Relaxed structures from a DFT study of Mo((CH3)3CN)Cl2 adsorbed on Mo(110)

They can include metastable forms and reference structures, such as a clean host or a free molecule. Learned potentials proposed many of the starting structures, and made any amorphous part.

A slab (C4Cl2H9Mo65N), relaxed in rev-vdW-DF2 with the first 32 atoms held:
81
Lattice="10.9074 0 0 -3.6358 10.2836 0 0 0 25" pbc="T T F"
Mo 0 0 6
Mo 2.727 0 6
Mo 5.454 0 6
Mo 8.181 0 6
Mo -0.909 2.571 6
Mo 1.818 2.571 6
Mo 4.545 2.571 6
Mo 7.272 2.571 6
Mo -1.818 5.142 6
Mo 0.909 5.142 6
Mo 3.636 5.142 6
Mo 6.363 5.142 6
Mo -2.727 7.713 6
Mo 0 7.713 6
Mo 2.727 7.713 6
Mo 5.454 7.713 6
Mo 0.909 1.285 8.226
Mo 3.636 1.285 8.226
Mo 6.363 1.285 8.226
Mo 9.089 1.285 8.226
Mo 0 3.856 8.226
Mo 2.727 3.856 8.226
Mo 5.454 3.856 8.226
Mo 8.181 3.856 8.226
Mo -0.909 6.427 8.226
Mo 1.818 6.427 8.226
Mo 4.545 6.427 8.226
Mo 7.272 6.427 8.226
Mo -1.818 8.998 8.226
Mo 0.909 8.998 8.226
Mo 3.636 8.998 8.226
Mo 6.363 8.998 8.226
Mo 6.377 5.179 10.428
Mo 5.446 7.736 10.439
Mo 8.164 7.709 10.447
Mo -0.931 10.256 10.444
Mo 5.437 0.012 10.484
Mo 8.163 0.006 10.466
Mo 1.815 2.55 10.45
Mo 4.542 2.577 10.479
Mo 7.273 2.59 10.464
Mo 9.999 2.565 10.453
Mo -1.809 5.14 10.465
Mo 0.925 5.138 10.464
Mo 3.66 5.138 10.485
Mo -0.002 7.715 10.473
Mo 2.735 7.714 10.462
Mo 7.263 10.279 10.458
Mo 0.845 1.343 12.606
Mo 9.087 1.287 12.597
Mo 0.051 3.868 12.618
Mo 8.229 3.871 12.605
Mo -0.914 6.405 12.591
Mo 4.507 6.388 12.65
Mo 7.28 6.443 12.56
Mo 1.737 6.474 12.628
Mo 0.966 8.935 12.62
Mo 3.654 8.946 12.598
Mo -1.872 9.042 12.61
Mo 6.36 8.998 12.599
Mo 3.578 1.299 12.677
Mo 6.385 1.27 12.731
Mo 2.695 3.898 12.714
Mo 5.571 3.911 12.659
N 4.096 4.648 14.171
Mo 4.712 2.627 14.477
Cl -0.382 9.718 14.552
H 2.64 6.85 15.005
Cl 6.337 1.026 15.269
H 5.17 6.965 15.333
H 1.754 5.344 15.449
C 3.93 5.186 15.584
C 2.624 5.977 15.692
H 6.072 5.51 15.829
C 5.128 6.061 15.964
H 3.05 3.28 16.255
C 3.846 3.993 16.556
H 4.823 3.47 16.675
H 2.495 6.379 16.71
H 5.048 6.382 17.015
H 3.592 4.334 17.571

A slab (C4Cl2H9Mo65N), relaxed in rev-vdW-DF2 with the first 32 atoms held:
81
Lattice="10.9074 0 0 -3.6358 10.2836 0 0 0 25" pbc="T T F"
Mo 0 0 6
Mo 2.727 0 6
Mo 5.454 0 6
Mo 8.181 0 6
Mo -0.909 2.571 6
Mo 1.818 2.571 6
Mo 4.545 2.571 6
Mo 7.272 2.571 6
Mo -1.818 5.142 6
Mo 0.909 5.142 6
Mo 3.636 5.142 6
Mo 6.363 5.142 6
Mo -2.727 7.713 6
Mo 0 7.713 6
Mo 2.727 7.713 6
Mo 5.454 7.713 6
Mo 0.909 1.285 8.226
Mo 3.636 1.285 8.226
Mo 6.363 1.285 8.226
Mo 9.089 1.285 8.226
Mo 0 3.856 8.226
Mo 2.727 3.856 8.226
Mo 5.454 3.856 8.226
Mo 8.181 3.856 8.226
Mo -0.909 6.427 8.226
Mo 1.818 6.427 8.226
Mo 4.545 6.427 8.226
Mo 7.272 6.427 8.226
Mo -1.818 8.998 8.226
Mo 0.909 8.998 8.226
Mo 3.636 8.998 8.226
Mo 6.363 8.998 8.226
Mo 2.743 0.004 10.447
Mo 4.53 2.534 10.428
Mo -1.815 5.163 10.449
Mo -2.705 7.74 10.444
Mo 1.826 10.261 10.439
Mo 1.809 2.572 10.465
Mo 7.247 2.574 10.485
Mo 9.983 2.575 10.464
Mo 0.908 5.148 10.454
Mo 3.635 5.123 10.464
Mo 6.365 5.136 10.479
Mo 0.009 7.718 10.458
Mo 2.744 7.706 10.466
Mo 5.471 7.701 10.484
Mo -3.634 10.282 10.474
Mo 4.537 10.282 10.462
Mo 9.17 1.24 12.63
Mo 0.913 1.308 12.591
Mo 3.627 1.27 12.56
Mo 6.4 1.322 12.649
Mo -0.051 3.845 12.617
Mo 2.678 3.841 12.606
Mo -0.844 6.371 12.605
Mo 1.821 6.426 12.597
Mo -1.764 8.954 12.609
Mo 0.912 8.998 12.598
Mo 3.618 9.05 12.599
Mo 6.305 9.062 12.621
Mo 5.336 3.8 12.66
Mo 8.211 3.817 12.712
Mo 4.523 6.442 12.731
Mo 7.331 6.416 12.677
N 6.815 3.064 14.17
Mo 6.196 5.084 14.477
Cl 7.653 8.279 14.552
H 8.364 0.925 14.987
H 5.838 0.688 15.305
Cl 4.573 6.688 15.27
H 9.177 2.464 15.461
C 6.995 2.52 15.579
C 8.336 1.79 15.686
H 4.869 2.095 15.811
C 5.837 1.588 15.945
H 7.788 4.454 16.278
C 7.016 3.706 16.562
H 8.474 1.376 16.698
H 6.018 4.185 16.668
H 5.926 1.259 16.992
H 7.274 3.37 17.578

A slab (C4Cl2H9Mo65N), relaxed in rev-vdW-DF2 with the first 32 atoms held:
81
Lattice="10.9074 0 0 -3.6358 10.2836 0 0 0 25" pbc="T T F"
Mo 0 0 6
Mo 2.727 0 6
Mo 5.454 0 6
Mo 8.181 0 6
Mo -0.909 2.571 6
Mo 1.818 2.571 6
Mo 4.545 2.571 6
Mo 7.272 2.571 6
Mo -1.818 5.142 6
Mo 0.909 5.142 6
Mo 3.636 5.142 6
Mo 6.363 5.142 6
Mo -2.727 7.713 6
Mo 0 7.713 6
Mo 2.727 7.713 6
Mo 5.454 7.713 6
Mo 0.909 1.285 8.226
Mo 3.636 1.285 8.226
Mo 6.363 1.285 8.226
Mo 9.089 1.285 8.226
Mo 0 3.856 8.226
Mo 2.727 3.856 8.226
Mo 5.454 3.856 8.226
Mo 8.181 3.856 8.226
Mo -0.909 6.427 8.226
Mo 1.818 6.427 8.226
Mo 4.545 6.427 8.226
Mo 7.272 6.427 8.226
Mo -1.818 8.998 8.226
Mo 0.909 8.998 8.226
Mo 3.636 8.998 8.226
Mo 6.363 8.998 8.226
Mo 3.662 5.146 10.432
Mo 0.931 5.172 10.434
Mo 5.449 7.703 10.439
Mo 1.797 10.28 10.445
Mo 4.517 10.259 10.434
Mo 7.244 10.269 10.436
Mo 2.714 0.01 10.476
Mo 1.813 2.59 10.486
Mo 4.549 2.567 10.471
Mo 7.281 2.554 10.465
Mo 9.998 2.561 10.473
Mo -1.804 5.145 10.494
Mo 6.383 5.128 10.484
Mo -2.722 7.704 10.471
Mo 0.006 7.721 10.453
Mo 2.727 7.713 10.459
Mo 3.646 8.971 12.547
Mo 3.753 1.234 12.632
Mo 9.084 1.196 12.618
Mo 5.382 3.882 12.576
Mo 1.792 6.432 12.573
Mo 4.544 6.401 12.609
Mo 7.165 6.501 12.634
Mo 0.904 8.99 12.609
Mo 6.39 8.967 12.612
Mo -1.817 9.061 12.593
Mo 0.969 1.269 12.716
Mo 6.35 1.308 12.656
Mo 2.719 3.813 12.669
Mo 8.265 3.826 12.743
Mo 0.066 3.947 12.672
Mo -0.863 6.417 12.671
N 1.326 2.863 14.17
Mo -0.77 2.469 14.424
Cl 8.447 5.703 14.577
Cl 7.663 2.076 14.803
H 3.863 2.268 15.059
H 3.079 4.678 15.382
H 2.754 0.912 15.465
C 1.847 2.893 15.598
C 3.04 1.944 15.729
H 1.39 5.009 15.838
C 2.234 4.319 15.994
H 0.348 1.397 16.222
C 0.733 2.395 16.539
H -0.096 3.131 16.635
H 3.437 1.947 16.757
H 2.535 4.355 17.053
H 1.11 2.25 17.563

A slab (C4Cl2H9Mo65N), relaxed in rev-vdW-DF2 with the first 32 atoms held:
81
Lattice="10.9074 0 0 -3.6358 10.2836 0 0 0 25" pbc="T T F"
Mo 0 0 6
Mo 2.727 0 6
Mo 5.454 0 6
Mo 8.181 0 6
Mo -0.909 2.571 6
Mo 1.818 2.571 6
Mo 4.545 2.571 6
Mo 7.272 2.571 6
Mo -1.818 5.142 6
Mo 0.909 5.142 6
Mo 3.636 5.142 6
Mo 6.363 5.142 6
Mo -2.727 7.713 6
Mo 0 7.713 6
Mo 2.727 7.713 6
Mo 5.454 7.713 6
Mo 0.909 1.285 8.226
Mo 3.636 1.285 8.226
Mo 6.363 1.285 8.226
Mo 9.089 1.285 8.226
Mo 0 3.856 8.226
Mo 2.727 3.856 8.226
Mo 5.454 3.856 8.226
Mo 8.181 3.856 8.226
Mo -0.909 6.427 8.226
Mo 1.818 6.427 8.226
Mo 4.545 6.427 8.226
Mo 7.272 6.427 8.226
Mo -1.818 8.998 8.226
Mo 0.909 8.998 8.226
Mo 3.636 8.998 8.226
Mo 6.363 8.998 8.226
Mo 10 2.559 10.444
Mo 2.752 7.724 10.436
Mo -0.916 10.259 10.432
Mo 5.454 0.006 10.455
Mo 8.181 0.007 10.463
Mo 1.811 2.549 10.462
Mo 4.558 2.565 10.456
Mo 7.283 2.577 10.458
Mo -1.807 5.129 10.483
Mo 0.899 5.109 10.476
Mo 3.62 5.161 10.494
Mo 6.353 5.163 10.473
Mo -0.012 7.715 10.451
Mo 5.458 7.714 10.466
Mo 8.176 7.707 10.456
Mo 7.262 10.278 10.468
Mo 3.684 1.221 12.621
Mo 0.89 1.302 12.579
Mo 6.448 1.252 12.618
Mo 9.122 1.325 12.612
Mo 2.767 3.769 12.647
Mo 5.538 3.787 12.591
Mo 8.2 3.848 12.601
Mo 7.272 6.431 12.589
Mo 1.761 6.551 12.64
Mo -1.815 8.995 12.595
Mo 3.636 9 12.581
Mo 6.371 8.988 12.589
Mo 0.888 9.083 12.607
Mo 0.077 3.919 12.747
Mo -0.947 6.46 12.654
Mo 4.465 6.42 12.785
N 0.233 5.543 14.261
Mo 2.283 5.251 14.537
Cl 4.116 2.836 14.583
H 8.511 5.208 15.154
Cl 4.415 6.184 15.305
H -1.404 7.539 15.35
H 9.494 3.777 15.578
C -0.329 5.671 15.676
C -1.603 4.835 15.824
H 0.291 7.755 15.858
C -0.611 7.139 16.004
H 1.011 4.084 16.412
C 0.714 5.121 16.669
H 1.608 5.775 16.758
H 8.932 4.895 16.86
H -0.946 7.238 17.049
H 0.295 5.081 17.687

A slab (C4Cl2H9Mo65N), relaxed in rev-vdW-DF2 with the first 32 atoms held:
81
Lattice="10.9074 0 0 -3.6358 10.2836 0 0 0 25" pbc="T T F"
Mo 0 0 6
Mo 2.727 0 6
Mo 5.454 0 6
Mo 8.181 0 6
Mo -0.909 2.571 6
Mo 1.818 2.571 6
Mo 4.545 2.571 6
Mo 7.272 2.571 6
Mo -1.818 5.142 6
Mo 0.909 5.142 6
Mo 3.636 5.142 6
Mo 6.363 5.142 6
Mo -2.727 7.713 6
Mo 0 7.713 6
Mo 2.727 7.713 6
Mo 5.454 7.713 6
Mo 0.909 1.285 8.226
Mo 3.636 1.285 8.226
Mo 6.363 1.285 8.226
Mo 9.089 1.285 8.226
Mo 0 3.856 8.226
Mo 2.727 3.856 8.226
Mo 5.454 3.856 8.226
Mo 8.181 3.856 8.226
Mo -0.909 6.427 8.226
Mo 1.818 6.427 8.226
Mo 4.545 6.427 8.226
Mo 7.272 6.427 8.226
Mo -1.818 8.998 8.226
Mo 0.909 8.998 8.226
Mo 3.636 8.998 8.226
Mo 6.363 8.998 8.226
Mo 4.525 2.562 10.441
Mo 9.081 5.158 10.45
Mo -2.726 7.74 10.437
Mo -0.004 0.014 10.453
Mo 2.729 0.001 10.47
Mo 5.458 -0.001 10.464
Mo 1.807 2.571 10.454
Mo 7.251 2.568 10.456
Mo 9.977 2.584 10.481
Mo 0.913 5.133 10.456
Mo 3.643 5.134 10.479
Mo 6.378 5.125 10.489
Mo 0.005 7.71 10.455
Mo 2.727 7.712 10.453
Mo 5.471 7.715 10.478
Mo 4.559 10.276 10.466
Mo 9.114 1.226 12.61
Mo 0.924 1.27 12.597
Mo 3.639 1.283 12.584
Mo 6.352 1.281 12.589
Mo 0.052 3.847 12.607
Mo 2.712 3.859 12.615
Mo -0.895 6.442 12.58
Mo 4.437 6.447 12.609
Mo 1.767 6.466 12.598
Mo -1.805 9.015 12.563
Mo 0.922 8.999 12.618
Mo 3.61 8.972 12.604
Mo 5.494 3.803 12.697
Mo 7.348 6.449 12.663
Mo 6.322 8.991 12.664
Mo 8.233 3.818 12.822
Mo 6.812 4.929 14.645
Cl 4.26 4.847 14.749
N 8.341 3.816 14.843
Cl 6.521 7.502 14.896
H 9.558 1.377 15.076
H 0.121 3.382 15.055
H 7.984 1.393 15.941
H -0.357 4.889 15.91
C 9.02 1.759 15.971
C 9.063 3.291 16.003
C -0.397 3.791 15.951
H 9.528 1.33 16.849
H 0.175 3.443 16.826
H 7.328 3.464 17.314
C 8.374 3.81 17.276
H 8.39 4.912 17.299
H 8.882 3.446 18.181

A slab (C4Cl2H9Mo65N), relaxed in rev-vdW-DF2 with the first 32 atoms held:
81
Lattice="10.9074 0 0 -3.6358 10.2836 0 0 0 25" pbc="T T F"
Mo 0 0 6
Mo 2.727 0 6
Mo 5.454 0 6
Mo 8.181 0 6
Mo -0.909 2.571 6
Mo 1.818 2.571 6
Mo 4.545 2.571 6
Mo 7.272 2.571 6
Mo -1.818 5.142 6
Mo 0.909 5.142 6
Mo 3.636 5.142 6
Mo 6.363 5.142 6
Mo -2.727 7.713 6
Mo 0 7.713 6
Mo 2.727 7.713 6
Mo 5.454 7.713 6
Mo 0.909 1.285 8.226
Mo 3.636 1.285 8.226
Mo 6.363 1.285 8.226
Mo 9.089 1.285 8.226
Mo 0 3.856 8.226
Mo 2.727 3.856 8.226
Mo 5.454 3.856 8.226
Mo 8.181 3.856 8.226
Mo -0.909 6.427 8.226
Mo 1.818 6.427 8.226
Mo 4.545 6.427 8.226
Mo 7.272 6.427 8.226
Mo -1.818 8.998 8.226
Mo 0.909 8.998 8.226
Mo 3.636 8.998 8.226
Mo 6.363 8.998 8.226
Mo 1.815 2.55 10.449
Mo 6.377 5.179 10.428
Mo 5.446 7.736 10.439
Mo 8.164 7.709 10.447
Mo -0.931 10.256 10.444
Mo 5.437 0.012 10.484
Mo 8.163 0.006 10.466
Mo 4.542 2.577 10.479
Mo 7.272 2.59 10.465
Mo 9.999 2.565 10.454
Mo -1.809 5.14 10.465
Mo 0.925 5.138 10.464
Mo 3.66 5.139 10.484
Mo -0.002 7.715 10.474
Mo 2.735 7.714 10.462
Mo 7.262 10.279 10.458
Mo 0.844 1.342 12.605
Mo 9.086 1.287 12.597
Mo 0.051 3.868 12.617
Mo 8.229 3.872 12.605
Mo -0.914 6.405 12.59
Mo 4.508 6.391 12.648
Mo 7.281 6.443 12.56
Mo 1.738 6.474 12.631
Mo 0.966 8.935 12.621
Mo 3.654 8.947 12.599
Mo -1.872 9.042 12.609
Mo 6.359 8.998 12.598
Mo 3.577 1.297 12.678
Mo 6.384 1.271 12.732
Mo 2.696 3.896 12.712
Mo 5.571 3.913 12.66
N 4.091 4.648 14.17
Mo 4.71 2.629 14.477
Cl -0.382 9.717 14.552
H 2.565 6.806 14.982
Cl 6.335 1.028 15.271
H 5.092 7.01 15.311
H 1.73 5.276 15.449
C 3.911 5.192 15.578
C 2.579 5.94 15.68
H 6.04 5.589 15.817
C 5.079 6.109 15.949
H 3.092 3.267 16.269
C 3.869 4.006 16.559
H 4.862 3.514 16.671
H 2.439 6.353 16.692
H 4.991 6.437 16.997
H 3.61 4.343 17.574
